Relaxed crystal structures

CaMoO4 (Cmcm), relaxed in r2SCAN:
{"group": "Cmcm", "cell": {"a": 5.999, "b": 9.105, "c": 7.247}, "sites": [["Ca", "4a", 0, 0, 0], ["Mo", "4c", 0, 0.3607, 0.25], ["O", "8f", 0, 0.2507, 0.0534], ["O", "8g", 0.2525, 0.9717, 0.25]]}

CaMo2O7 (Cmme), relaxed in r2SCAN:
{"group": "Cmme", "cell": {"a": 8.309, "b": 14.958, "c": 5.07}, "sites": [["Ca", "4a", 0.25, 0, 0], ["Mo", "8m", 0, 0.1315, 0.4752], ["O", "4g", 0, 0.25, 0.5994], ["O", "8m", 0, 0.0548, 0.7401], ["O", "16o", 0.1655, 0.1178, 0.2722]]}

CaMo2O7 (P-1), relaxed in r2SCAN:
{"group": "P-1", "cell": {"a": 6.764, "b": 7.025, "c": 8.203, "alpha": 64.35, "beta": 64.66, "gamma": 79.19}, "sites": [["Ca", "2i", 0.8368, 0.2694, 0.3285], ["Mo", "2i", 0.4675, 0.1672, 0.1705], ["Mo", "2i", 0.035, 0.8324, 0.2079], ["O", "2i", 0.429, 0.9293, 0.3741], ["O", "2i", 0.0051, 0.8017, 0.438], ["O", "2i", 0.5468, 0.3562, 0.214], ["O", "2i", -0.0859, 0.6149, 0.2419], ["O", "2i", 0.2135, 0.2399, 0.1563], ["O", "2i", 0.8775, 1.0672, 0.1383], ["O", "2i", 0.3418, 0.8355, 0.0808]]}

CaMo2O7 (P-1), relaxed in r2SCAN:
{"group": "P-1", "cell": {"a": 6.035, "b": 7.121, "c": 7.304, "alpha": 77.43, "beta": 110.78, "gamma": 118.01}, "sites": [["Ca", "2i", 0.6321, 0.376, 0.3857], ["Mo", "2i", 0.6544, 0.9661, 0.2569], ["Mo", "2i", 0.0227, 0.7725, 0.0681], ["O", "2i", 0.5962, 0.7136, 0.3864], ["O", "2i", 0.0114, 0.5989, 0.2801], ["O", "2i", 0.8925, 0.1616, 0.4105], ["O", "2i", 0.7494, 0.6326, 0.8861], ["O", "2i", 0.3891, 0.0139, 0.267], ["O", "2i", 0.8768, 0.9369, 0.1223], ["O", "2i", 0.3057, 0.7993, -0.0054]]}

CaMoO4 (Cmcm), relaxed in r2SCAN:
{"group": "Cmcm", "cell": {"a": 7.357, "b": 6.54, "c": 7.31}, "sites": [["Ca", "4c", 0, 0.1141, 0.25], ["Mo", "4c", 0, 0.6281, 0.25], ["O", "8f", 0, 0.2083, 0.5576], ["O", "8g", 0.1919, 0.4659, 0.25]]}
